Relaxed point defects in CsTaN2 (I-42d)

Each is one defect in a periodic cell, named by the atoms that it adds and removes. Nearby atoms may have rearranged, and its site needn't be the most stable one. Unless it was free, the lattice is the bulk crystal's, which may come from another functional.

One N vacancy (Cs12N23Ta12, charge -3), loosely relaxed in r2SCAN:
47
Lattice="9.3187 3.1062 -4.4171 -3.1062 9.3187 -4.4171 3.1062 9.3187 4.4171" pbc="T T T"
Ta 6.197 12.728 -8.508
N 6.195 11.065 -7.453
Ta 6.209 15.154 -6.785
Ta 6.216 9.321 -6.634
N 7.825 15.209 -5.657
N 4.623 9.066 -5.555
N 1.555 9.73 -5.62
N 4.646 15.275 -5.567
N 7.775 9.279 -5.461
Ta 3.059 9.356 -4.476
Cs 6.179 18.396 -4.503
Cs 6.272 6.197 -4.401
Cs 6.282 12.4 -4.409
N 9.317 7.462 -3.485
N 2.69 7.746 -3.466
N 9.312 17.179 -3.535
N 2.715 13.958 -3.445
N 3.361 4.666 -3.321
N 3.408 10.838 -3.274
N 9.271 13.938 -3.23
N 3.157 17.074 -3.184
N 9.581 10.682 -3.11
Ta 3.124 6.276 -2.278
Cs 6.259 9.347 -2.288
Ta 3.118 12.476 -2.277
Cs 6.158 3.124 -2.224
Cs -0.033 9.291 -2.225
Cs 6.294 15.527 -2.231
Ta 9.381 12.355 -2.089
Cs 0.051 15.81 -1.991
N 4.728 6.662 -1.28
N 4.714 12.896 -1.261
N 1.631 6.029 -1.098
N 7.74 12.138 -1.074
N 1.658 12.188 -1.06
N 10.822 12.67 -0.853
N 1.573 18.854 -0.853
Cs 3.03 9.33 -0.068
Ta 0.004 12.333 -0.051
Cs 3.023 3.224 0.043
Ta 6.182 6.261 -0.045
Ta 6.155 12.453 -0.04
Cs 3.097 15.504 0.031
Ta 0.07 6.063 0.051
N 5.736 10.88 0.996
Ta 6.103 9.435 2.252
Cs 3.056 12.345 2.258

One N vacancy (Cs12N23Ta12, charge -1, atomic moments summing to 1 μB), loosely relaxed in r2SCAN:
47
Lattice="9.3187 3.1062 -4.4171 -3.1062 9.3187 -4.4171 3.1062 9.3187 4.4171" pbc="T T T"
Ta 6.184 12.668 -8.583
N 6.146 11.058 -7.499
Ta 6.185 15.226 -6.76
Ta 6.203 9.315 -6.658
N 7.801 15.253 -5.681
N 4.62 9.067 -5.583
N 1.553 9.723 -5.561
N 7.755 9.296 -5.492
N 4.656 15.326 -5.546
Ta 3.089 9.355 -4.453
Cs 6.218 6.209 -4.436
Cs 6.276 12.387 -4.379
Cs 6.174 18.529 -4.427
N 9.271 7.495 -3.463
N 9.323 17.176 -3.549
N 2.77 7.762 -3.407
N 2.773 13.955 -3.42
N 3.392 4.669 -3.305
N 3.448 10.851 -3.28
N 9.252 13.949 -3.26
N 9.545 10.713 -3.175
N 3.21 17.066 -3.157
Cs 6.254 9.316 -2.258
Ta 3.127 12.459 -2.254
Cs 6.153 3.123 -2.178
Ta 3.122 6.259 -2.245
Cs -0.012 9.244 -2.222
Cs 6.258 15.524 -2.237
Ta 9.368 12.366 -2.14
Cs 0.015 15.735 -2.073
N 4.683 6.615 -1.164
N 4.679 12.848 -1.166
N 1.579 6.014 -1.126
N 1.612 12.181 -1.101
N 7.742 12.185 -1.118
N 10.842 12.637 -0.918
N 1.56 18.776 -0.879
Cs 3.072 9.342 -0.072
Ta -0.01 12.344 -0.068
Ta 0.034 6.078 0.024
Ta 6.192 6.26 -0.005
Ta 6.187 12.456 -0.022
Cs 3.11 15.512 0.002
Cs 3.054 3.209 0.065
N 5.848 10.87 1.028
Cs 3.069 12.371 2.191
Ta 6.139 9.416 2.273

One N vacancy (Cs12N23Ta12, charge -2, atomic moments summing to 0.5 μB), loosely relaxed in r2SCAN:
47
Lattice="9.3187 3.1062 -4.4171 -3.1062 9.3187 -4.4171 3.1062 9.3187 4.4171" pbc="T T T"
Ta 6.198 12.7 -8.541
N 6.196 11.056 -7.47
Ta 6.208 15.184 -6.759
Ta 6.218 9.32 -6.631
N 7.818 15.218 -5.655
N 4.628 9.077 -5.554
N 1.558 9.728 -5.628
N 4.654 15.307 -5.554
N 7.768 9.291 -5.45
Ta 3.06 9.353 -4.477
Cs 6.169 18.452 -4.494
Cs 6.268 6.23 -4.399
Cs 6.271 12.393 -4.399
N 9.319 7.485 -3.455
N 2.699 7.745 -3.462
N 2.716 13.951 -3.453
N 9.321 17.169 -3.523
N 3.347 4.661 -3.31
N 3.395 10.839 -3.28
N 9.278 13.94 -3.237
N 3.166 17.066 -3.183
N 9.577 10.699 -3.115
Ta 3.116 6.273 -2.272
Cs 6.235 9.349 -2.269
Ta 3.114 12.472 -2.277
Cs 6.161 3.109 -2.217
Cs -0.033 9.249 -2.217
Cs 6.282 15.527 -2.23
Ta 9.38 12.362 -2.099
Cs 0.049 15.759 -2.016
N 4.72 6.645 -1.263
N 4.708 12.873 -1.253
N 1.617 6.037 -1.096
N 1.647 12.196 -1.065
N 7.743 12.164 -1.087
N 10.835 12.658 -0.861
N 1.572 18.815 -0.866
Cs 3.04 9.339 -0.075
Cs 3.022 3.225 0.04
Ta 6.179 6.259 -0.04
Ta 0.007 12.338 -0.048
Ta 6.16 12.454 -0.041
Cs 3.105 15.491 0.016
Ta 0.063 6.075 0.055
N 5.768 10.868 0.991
Ta 6.114 9.423 2.247
Cs 3.082 12.364 2.237

One Cs vacancy (Cs11N24Ta12, charge -1), loosely relaxed in r2SCAN:
47
Lattice="9.3187 3.1062 -4.4171 -3.1062 9.3187 -4.4171 3.1062 9.3187 4.4171" pbc="T T T"
N 6.503 13.982 -7.777
N 5.937 10.852 -7.749
Ta 6.205 9.312 -6.616
Cs 3.5 12.381 -6.34
N 4.628 15.262 -5.577
N 4.643 9.021 -5.508
N 1.538 9.649 -5.519
N 7.78 9.569 -5.532
N 7.752 15.832 -5.512
Cs 6.144 6.185 -4.372
Ta 3.066 9.291 -4.409
Cs 0.064 12.353 -4.438
Cs 6.16 18.641 -4.374
N 2.836 13.99 -3.352
N 3.439 4.656 -3.289
N 2.733 7.749 -3.301
N 9.025 7.752 -3.316
N 3.357 10.849 -3.295
N 9.62 10.856 -3.328
N 9.105 13.982 -3.333
N 3.449 17.083 -3.308
N 9.618 17.092 -3.319
Cs 6.255 9.685 -2.515
Cs 6.201 15.141 -2.511
Ta 3.102 6.209 -2.197
Ta 9.319 6.198 -2.222
Ta 3.126 12.444 -2.227
Ta 9.329 12.419 -2.229
Cs -0.358 9.332 -1.927
N 1.569 5.845 -1.093
N 4.628 6.592 -1.078
N 1.55 12.197 -1.147
N 7.769 12.165 -1.119
N 4.651 12.723 -1.067
N 10.882 12.709 -1.124
N 1.545 18.311 -1.146
Cs 3.13 9.342 -0.111
Ta 0.014 6.181 -0.007
Ta 6.206 6.252 -0.026
Ta 0.015 12.446 -0.016
Ta 6.231 12.432 0.019
Cs 3.161 15.59 -0.008
N 5.904 10.874 1.103
Cs 3.107 6.205 2.194
Ta 6.217 9.318 2.196
Cs 3.075 12.417 2.204
Ta 3.112 9.3 4.39

One Ta vacancy (Cs12N24Ta11, charge -5), loosely relaxed in r2SCAN:
47
Lattice="9.3187 3.1062 -4.4171 -3.1062 9.3187 -4.4171 3.1062 9.3187 4.4171" pbc="T T T"
N 6.833 14.344 -7.513
Ta 6.274 9.124 -6.481
Ta 6.268 15.731 -6.475
N 1.786 9.702 -5.655
N 7.861 9.765 -5.503
N 4.646 15.073 -5.541
N 4.764 8.819 -5.236
N 7.677 16.317 -5.209
Cs 6.261 6.203 -4.404
Ta 3.129 9.309 -4.359
Cs 6.156 12.402 -4.398
Cs 0.189 12.514 -4.42
Ta 9.258 15.568 -4.394
N 8.742 13.904 -3.582
N 3.479 4.755 -3.487
N 3.575 17.078 -3.483
N 9.79 10.844 -3.337
N 2.775 13.997 -3.329
N 8.949 19.75 -3.263
N 2.619 7.794 -3.235
N 8.847 7.886 -3.25
N 3.459 10.855 -3.23
N 9.84 16.769 -3.008
Cs -0.592 9.177 -2.754
Cs 7.008 3.179 -2.735
Ta 9.138 12.421 -2.353
Ta 3.097 6.199 -2.253
Ta 3.275 18.646 -2.314
Cs 6.194 9.287 -2.192
Ta 3.036 12.452 -2.215
Cs 6.152 15.592 -2.199
N 7.473 12.024 -1.364
N 4.68 6.574 -1.207
N 1.413 12.15 -1.231
N 10.454 12.859 -1.161
N 1.893 18.323 -1.183
N 1.603 5.729 -1.126
N 4.501 12.828 -1.032
Cs 2.808 9.366 -0.235
Ta 6.221 6.194 -0.071
Ta 6.137 12.452 -0.057
Ta 0.058 6.207 -0.004
Cs 9.285 9.505 -0.008
Cs 3.04 15.208 0.242
N 5.879 10.926 1.056
Cs 3.108 6.944 2.681
Cs 3.289 11.617 2.842

One Ta vacancy (Cs12N24Ta11, charge -4, atomic moments summing to 0.7 μB), loosely relaxed in r2SCAN:
47
Lattice="9.3187 3.1062 -4.4171 -3.1062 9.3187 -4.4171 3.1062 9.3187 4.4171" pbc="T T T"
N 6.814 14.349 -7.545
Ta 6.276 9.136 -6.472
Ta 6.264 15.733 -6.479
N 1.783 9.694 -5.662
N 7.863 9.764 -5.501
N 4.658 15.089 -5.531
N 4.769 8.828 -5.242
N 7.683 16.298 -5.23
Cs 6.25 6.191 -4.414
Ta 3.127 9.309 -4.364
Cs 6.143 12.417 -4.378
Cs 0.218 12.514 -4.444
Ta 9.264 15.568 -4.395
N 8.767 13.907 -3.563
N 3.474 4.756 -3.493
N 3.555 17.081 -3.478
N 8.853 7.884 -3.258
N 9.786 10.842 -3.334
N 2.778 14.002 -3.329
N 2.623 7.798 -3.236
N 3.446 10.86 -3.24
N 8.951 19.788 -3.245
N 9.818 16.799 -3.024
Cs 6.945 3.183 -2.688
Cs -0.57 9.197 -2.748
Ta 3.099 6.2 -2.257
Ta 9.133 12.416 -2.345
Ta 3.272 18.646 -2.315
Cs 6.191 9.284 -2.184
Ta 3.036 12.453 -2.217
Cs 6.145 15.593 -2.191
N 7.473 12.016 -1.363
N 4.684 6.567 -1.213
N 1.414 12.159 -1.226
N 1.883 18.309 -1.18
N 1.608 5.73 -1.121
N 10.447 12.838 -1.138
N 4.504 12.819 -1.038
Cs 2.822 9.373 -0.235
Ta 6.215 6.193 -0.071
Ta 6.135 12.449 -0.056
Ta 0.073 6.205 -0.006
Cs 9.299 9.485 0.005
Cs 3.061 15.207 0.246
N 5.875 10.926 1.065
Cs 3.139 6.9 2.648
Cs 3.283 11.608 2.82

One interstitial N atom (Cs12N25Ta12, charge +1), loosely relaxed in r2SCAN:
49
Lattice="9.3187 3.1062 -4.4171 -3.1062 9.3187 -4.4171 3.1062 9.3187 4.4171" pbc="T T T"
N 6.644 14.05 -7.814
N 5.903 10.945 -7.714
Ta 6.357 15.575 -6.692
Ta 6.203 9.384 -6.62
N 8.007 15.814 -5.731
N 4.653 9.158 -5.507
N 1.537 9.595 -5.472
N 7.769 9.647 -5.507
N 5.108 15.528 -4.94
Cs 6.283 6.26 -4.505
Ta 3.111 9.373 -4.376
Cs 0.113 12.467 -4.444
Cs 6.26 18.586 -4.394
Cs 6.248 12.373 -4.336
Ta 3.066 15.49 -4.292
N 9.649 10.962 -3.388
N 3.479 4.708 -3.348
N 2.929 7.801 -3.274
N 9.106 7.826 -3.267
N 3.343 10.937 -3.27
N 3.335 17.132 -3.346
N 9.521 17.138 -3.312
N 8.893 14.043 -3.228
N 2.73 14.055 -3.11
Cs 6.191 2.986 -2.296
Ta 3.147 6.223 -2.203
Cs 6.169 9.308 -2.151
Cs 0.026 9.415 -2.198
Ta 9.328 12.458 -2.202
Cs -0.038 15.544 -2.167
Ta 3.102 18.664 -2.184
Ta 3.134 12.44 -2.087
Cs 6.247 15.594 -2.015
N 7.508 5.677 -1.515
N 1.539 5.95 -1.168
N 4.777 12.737 -1.139
N 10.9 12.8 -1.13
N 1.545 18.299 -1.12
N 4.65 6.477 -0.999
N 7.848 12.034 -1.04
N 1.725 12.079 -0.833
Ta 0.018 0.04 -0.02
Ta 0.026 6.27 -0.025
Ta 0.039 12.426 0.047
Ta 6.284 12.43 0.02
Cs 3.13 9.273 0.057
Cs 3.055 15.591 0.075
N 5.932 10.941 1.194
Cs 3.199 12.449 2.177

One interstitial N atom (Cs12N25Ta12, charge +3), loosely relaxed in r2SCAN:
49
Lattice="9.3187 3.1062 -4.4171 -3.1062 9.3187 -4.4171 3.1062 9.3187 4.4171" pbc="T T T"
N 6.536 14.126 -7.816
N 6.055 11.039 -7.555
Ta 6.236 9.395 -6.574
Ta 6.197 15.522 -6.586
N 4.588 9.045 -5.669
N 1.492 9.558 -5.5
N 7.643 9.443 -5.265
N 7.673 15.312 -5.057
Ta 3.089 9.3 -4.463
Cs 5.943 12.114 -4.474
Cs 0.117 12.444 -4.472
Ta 9.318 3.17 -4.4
Cs 6.103 6.318 -4.35
Ta 9.327 9.354 -4.329
Cs 6.2 18.655 -4.281
N 7.73 14.312 -4.136
N 9.794 17.314 -3.462
N 2.88 7.742 -3.359
N 9.592 11.028 -3.377
N 2.973 13.975 -3.384
N 8.841 14.149 -3.365
N 3.353 17.106 -3.368
N 3.321 4.642 -3.286
N 3.366 10.852 -3.342
N 9.415 7.892 -3.033
Cs 6.178 3.159 -2.294
Ta 3.186 12.436 -2.281
Ta 3.037 6.215 -2.206
Cs 0.019 9.29 -2.241
Ta 9.288 12.443 -2.163
Cs 6.268 9.304 -2.118
Cs 5.935 15.536 -2.018
N 7.609 6.022 -1.376
N 1.401 6.027 -1.199
N 1.571 12.23 -1.164
N 4.703 12.662 -1.15
N 7.813 12.085 -1.055
N 10.824 12.732 -1.083
N 1.498 18.335 -1.108
N 4.522 6.462 -0.988
Ta 6.175 6.24 -0.064
Cs 3.171 9.372 -0.08
Ta 6.213 12.403 0.019
Ta 0.234 12.643 0.017
Cs 3.053 15.581 0.038
N 5.895 10.889 1.136
Cs 3.144 6.369 2.11
Ta 6.168 9.306 2.208
Cs 3.243 12.49 2.308

One interstitial N atom (Cs12N25Ta12, charge -1), relaxed in r2SCAN:
49
Lattice="9.3187 3.1062 -4.4171 -3.1062 9.3187 -4.4171 3.1062 9.3187 4.4171" pbc="T T T"
N 5.967 11.113 -7.485
Ta 6.138 9.381 -6.657
N 7.9 15.611 -5.857
N 7.855 9.267 -5.768
N 1.601 9.659 -5.574
N 4.707 9.155 -5.365
N 4.732 15.305 -5.437
Ta 3.065 9.313 -4.362
Cs 6.012 12.478 -4.416
Ta 3.119 15.518 -4.405
Ta 9.237 15.579 -4.393
Cs 6.25 6.332 -4.288
N 9.425 11.077 -3.662
N 9.26 4.893 -3.629
N 9.099 17.36 -3.623
N 8.343 13.938 -3.537
N 2.752 7.677 -3.376
N 2.796 13.905 -3.383
N 3.423 4.599 -3.277
N 3.328 17.025 -3.218
N 9.031 8.016 -3.12
N 3.222 10.781 -3.12
N 9.514 14.502 -2.633
Ta 9.294 6.286 -2.282
Ta 9.24 12.499 -2.327
Cs 6.189 3.125 -2.241
Ta 3.134 6.181 -2.208
Cs -0.167 9.408 -2.169
Cs 6.196 9.394 -2.185
Ta 3.105 18.641 -2.189
Ta 3.076 12.44 -2.145
Cs 6.249 15.581 -2.095
N 10.904 12.297 -1.265
N 4.728 6.539 -1.172
N 4.709 12.737 -1.157
N 7.806 12.07 -1.091
N 1.654 5.876 -1.007
N 1.607 18.42 -0.999
N 1.606 12.297 -0.905
Ta -0.006 6.238 -0.076
Cs 3.082 3.071 -0.016
Cs 3.072 9.269 -0.003
Cs 9.285 9.345 -0.023
Ta 6.234 12.395 -0.017
Ta 12.361 12.458 -0.041
Cs 3.037 15.552 0.016
N 5.891 10.815 1.041
Cs 3.018 6.209 2.166
Cs 3.059 12.41 2.155

One interstitial N atom (Cs12N25Ta12, charge -3), loosely relaxed in r2SCAN:
49
Lattice="9.3187 3.1062 -4.4171 -3.1062 9.3187 -4.4171 3.1062 9.3187 4.4171" pbc="T T T"
Ta 6.242 12.435 -8.741
N 6.038 10.84 -7.643
N 6.43 13.946 -7.579
Ta 6.127 9.222 -6.565
Cs 3.134 12.369 -6.506
Ta 6.466 15.463 -6.34
N 7.828 9.179 -5.668
N 1.642 9.692 -5.528
N 4.715 9.134 -5.236
N 7.121 14.769 -4.607
Ta 8.953 15.574 -4.612
Ta 9.315 9.152 -4.382
Ta 3.056 9.303 -4.263
Cs 6.442 6.143 -4.178
Cs 6.108 12.213 -4.181
N 2.902 13.872 -3.501
N 9.541 13.863 -3.499
N 2.614 7.702 -3.266
N 9.477 10.801 -3.339
N 9.029 17.022 -3.298
N 3.517 4.637 -3.234
N 8.993 7.756 -3.189
N 3.344 17.016 -3.089
N 3.267 10.761 -3.035
Ta 9.387 12.441 -2.291
Ta 3.167 18.694 -2.179
Ta 3.106 6.188 -2.144
Cs 6.355 9.235 -2.11
Ta 3.052 12.484 -2.137
Cs -0.126 9.307 -1.956
Cs 6.222 15.618 -2.011
N -1.049 13.226 -1.89
N 7.676 12.413 -1.311
N 7.66 6.315 -1.173
N 4.621 6.664 -1.059
N 1.649 5.763 -0.975
N 1.543 12.36 -1.026
N 10.883 12.593 -1.019
N 4.586 12.824 -0.96
N 1.625 18.548 -1.014
Cs 9.478 9.327 -0.156
Cs 3.006 3.044 -0.064
Cs 3.123 9.425 -0.098
Ta 6.214 6.273 0.018
Ta 6.242 12.492 -0.027
Cs 2.996 15.629 0.053
N 6.084 10.807 0.944
Cs 3.222 6.414 2.01
Cs 2.799 12.409 1.98

One interstitial N atom (Cs12N25Ta12, charge +2, atomic moments summing to 0.7 μB), loosely relaxed in r2SCAN:
49
Lattice="9.3187 3.1062 -4.4171 -3.1062 9.3187 -4.4171 3.1062 9.3187 4.4171" pbc="T T T"
N 6.065 11.057 -7.547
Ta 6.229 9.409 -6.559
Ta 6.225 15.517 -6.576
N 4.582 9.079 -5.632
N 1.482 9.592 -5.496
N 7.662 9.427 -5.269
N 7.672 15.37 -5.083
Cs 0.094 12.44 -4.463
Ta 9.319 3.176 -4.409
Cs 6.142 6.298 -4.372
Ta 3.066 9.305 -4.442
Cs 5.909 12.115 -4.441
Ta 9.345 9.343 -4.326
Cs 6.225 18.651 -4.311
N 7.729 14.249 -4.173
N 9.638 4.818 -3.432
N 2.851 7.724 -3.367
N 9.611 11.016 -3.389
N 2.942 13.956 -3.408
N 3.38 17.091 -3.358
N 9.727 17.323 -3.433
N 3.36 4.631 -3.288
N 3.342 10.83 -3.291
N 8.895 14.159 -3.322
N 9.424 7.896 -3.014
Cs 6.17 3.14 -2.292
Ta 3.157 12.441 -2.259
Ta 3.055 6.205 -2.211
Cs -0.036 9.328 -2.175
Ta 9.291 12.455 -2.19
Cs 6.26 9.288 -2.125
Cs 6.01 15.533 -2.068
N 7.628 6.006 -1.362
N 1.438 5.986 -1.178
N 1.559 12.265 -1.15
N 7.794 12.084 -1.096
N 4.682 12.695 -1.132
N 10.816 12.726 -1.082
N 1.49 18.342 -1.14
N 4.546 6.497 -1.012
Ta 6.188 6.231 -0.067
Cs 3.147 9.372 -0.078
Ta 6.215 12.405 0.001
Ta 0.182 12.629 0.039
Cs 3.068 15.606 0.046
N 5.897 10.875 1.105
Cs 3.165 6.338 2.129
Ta 6.174 9.307 2.196
Cs 3.221 12.491 2.265

One interstitial N atom (Cs12N25Ta12, charge -2, atomic moments summing to 0.7 μB), loosely relaxed in r2SCAN:
49
Lattice="9.3187 3.1062 -4.4171 -3.1062 9.3187 -4.4171 3.1062 9.3187 4.4171" pbc="T T T"
N 6.581 13.976 -7.764
N 6.057 10.839 -7.684
Cs 3.139 12.33 -6.591
Ta 6.135 9.29 -6.514
Ta 6.333 15.442 -6.5
N 8.043 16.462 -6.003
N 7.826 9.361 -5.602
N 1.571 9.667 -5.476
N 4.689 9.303 -5.222
N 7.233 14.763 -4.791
Cs 6.405 18.62 -4.553
Ta 9.068 15.59 -4.468
Ta -3.046 9.294 -4.405
Cs -0.044 12.374 -4.398
Cs 6.301 6.15 -4.31
Ta 3.026 9.347 -4.241
Cs 6.021 12.316 -4.143
N 2.918 13.907 -3.442
N 9.5 13.885 -3.431
N 2.706 7.691 -3.292
N 8.978 7.696 -3.283
N 9.56 10.785 -3.304
N 3.524 17.044 -3.268
N 3.547 4.627 -3.241
N 9.09 16.975 -3.094
N 3.157 10.784 -2.969
Ta 9.379 12.412 -2.257
Ta 3.123 6.174 -2.156
Ta 3.182 18.64 -2.239
Cs 6.346 9.249 -2.131
Ta 3.037 12.52 -2.097
Cs 6.21 15.622 -2.026
Cs -0.19 9.331 -1.922
N 7.611 6.003 -1.323
N 7.664 12.347 -1.308
N 1.569 18.38 -1.194
N 1.617 5.758 -1.04
N 4.609 6.628 -1.016
N 1.491 12.537 -1.009
N 10.855 12.592 -0.992
N 4.586 12.831 -0.95
Cs 3.093 9.394 -0.061
Ta 0.018 6.074 0.025
Ta 6.24 6.226 -0.034
Ta 6.24 12.477 -0.017
Cs 3.025 15.635 0.137
N 6.064 10.814 0.97
Cs 3.28 6.336 2.032
Cs 2.925 12.385 2.109

N in place of one Cs atom (Cs11N25Ta12, charge -2, atomic moments summing to 1.3 μB), loosely relaxed in r2SCAN:
48
Lattice="9.3187 3.1062 -4.4171 -3.1062 9.3187 -4.4171 3.1062 9.3187 4.4171" pbc="T T T"
N 5.982 10.869 -7.753
Ta 6.114 9.336 -6.589
Cs 3.657 12.364 -6.183
N 7.803 9.35 -5.657
N 7.749 15.612 -5.617
N 4.615 9.205 -5.373
N 1.464 9.597 -5.376
Cs 6.123 6.181 -4.441
Cs 0.127 12.305 -4.403
N 6.312 12.347 -4.421
Ta 9.285 15.585 -4.439
Ta 3.017 9.329 -4.282
N 9.485 4.695 -3.558
N 9.548 10.848 -3.476
N 3.582 17.16 -3.365
N 3.59 4.704 -3.275
N 9.072 7.779 -3.284
N 9.292 14.007 -3.342
N 3.015 14.067 -3.299
N 9.2 17.105 -3.291
N 2.778 7.769 -3.18
N 3.195 10.88 -3.137
Cs 6.237 14.876 -2.708
Cs 6.259 9.908 -2.637
Ta 9.275 6.154 -2.306
Ta 9.311 12.375 -2.317
Ta 3.14 18.633 -2.208
Ta 3.138 6.19 -2.136
Ta 3.162 12.538 -2.134
Cs -0.685 9.317 -1.788
N 7.655 5.986 -1.278
N 10.899 12.48 -1.263
N 1.532 18.225 -1.234
N 1.572 5.711 -1.137
N 7.808 12.186 -1.104
N 1.592 12.55 -1.036
N 4.695 12.722 -0.964
N 4.537 6.596 -0.874
Ta 0.016 6.118 -0.08
Cs 3.1 9.371 -0.148
Ta 6.239 6.311 -0.019
Cs 9.29 9.292 -0.006
Ta 6.315 12.463 0.081
Cs 3.191 15.668 0.056
N 5.99 10.942 1.216
Cs 3.099 6.172 2.141
Cs 3.046 12.383 2.152
Ta 3.102 9.248 4.296

N in place of one Cs atom (Cs11N25Ta12, charge -3, atomic moments summing to 0.7 μB), loosely relaxed in r2SCAN:
48
Lattice="9.3187 3.1062 -4.4171 -3.1062 9.3187 -4.4171 3.1062 9.3187 4.4171" pbc="T T T"
N 5.983 10.842 -7.789
Ta 6.111 9.35 -6.563
Cs 3.842 12.375 -6.048
N 7.826 9.261 -5.673
N 7.778 15.659 -5.634
N 4.589 9.176 -5.371
N 1.443 9.579 -5.361
N 6.382 12.303 -4.516
Cs 6.119 6.188 -4.437
Cs 0.139 12.276 -4.366
Ta 9.294 15.608 -4.433
Cs 6.173 18.611 -4.406
Ta 3 9.323 -4.273
N 9.456 4.697 -3.576
N 9.577 10.818 -3.472
N 3.571 17.177 -3.362
N 3.603 4.716 -3.281
N 9.101 7.748 -3.29
N 9.339 14.024 -3.342
N 3.017 14.08 -3.301
N 9.188 17.124 -3.276
N 2.763 7.77 -3.158
N 3.166 10.889 -3.134
Cs 6.245 14.743 -2.835
Cs 6.263 10.038 -2.744
Ta 9.282 6.137 -2.292
Ta 9.302 12.368 -2.343
Ta 3.127 18.644 -2.207
Ta 3.139 6.185 -2.13
Ta 3.165 12.554 -2.131
Cs -0.884 9.297 -1.655
N 7.636 6.045 -1.288
N 10.887 12.463 -1.28
N 1.512 18.228 -1.252
N 1.582 5.674 -1.139
N 7.819 12.196 -1.099
N 1.609 12.599 -1.019
N 4.7 12.72 -0.96
N 4.52 6.608 -0.858
Cs 3.081 9.387 -0.181
Ta 0.027 6.089 -0.083
Ta 6.231 6.332 -0.016
Ta 6.325 12.472 0.082
Cs 3.183 15.699 0.08
N 5.991 10.962 1.23
Cs 3.086 6.177 2.144
Cs 3.036 12.375 2.157
Ta 3.087 9.241 4.286

Ta in place of one N atom (Cs12N23Ta13, charge -2, atomic moments summing to 1.1 μB), loosely relaxed in r2SCAN:
48
Lattice="9.3187 3.1062 -4.4171 -3.1062 9.3187 -4.4171 3.1062 9.3187 4.4171" pbc="T T T"
Ta 6.186 9.18 -6.574
N 7.801 9.72 -5.637
N 4.69 15.286 -5.525
N 1.645 9.488 -5.431
N 4.774 8.841 -5.293
N 7.705 16.334 -5.347
Cs 6.208 12.422 -4.654
Ta 9.243 15.587 -4.451
Cs 6.349 6.137 -4.403
Cs 0.366 12.521 -4.425
Ta 3.179 15.578 -4.357
Ta 3.188 9.3 -4.297
Ta -1.934 10.681 -3.884
N 8.833 13.926 -3.554
N 3.564 4.772 -3.465
N 9.671 10.901 -3.436
N 8.667 19.84 -3.355
N 8.903 7.898 -3.323
N 3.467 10.934 -3.291
N 3.302 17.201 -3.297
N 2.878 7.86 -3.059
N 3.051 14.087 -3.14
N 9.739 16.87 -3.108
Ta 9.152 12.426 -2.358
Cs 6.279 3.117 -2.274
Cs 6.25 9.299 -2.319
Ta 3.16 6.174 -2.183
Cs 6.222 15.535 -2.207
Ta 9.407 6.46 -2.125
Ta 3.119 12.452 -2.124
Ta 3.132 18.717 -2.081
Cs 0.304 9.248 -1.947
N 7.511 12.075 -1.376
N 1.422 12.225 -1.254
N 1.567 5.781 -1.178
N 10.55 12.785 -1.121
N 1.449 18.417 -1.114
N 4.64 6.37 -0.959
N 4.47 12.642 -0.768
Ta 12.105 12.006 -0.199
Ta 0.004 6.228 -0.094
Cs 9.12 9.426 -0.022
Ta 6.22 12.459 0.009
Cs 3.347 9.296 0.088
Cs 3.073 15.603 0.089
N 6.172 10.997 1.257
Cs 3.063 6.126 2.099
Cs 3.119 12.389 2.21
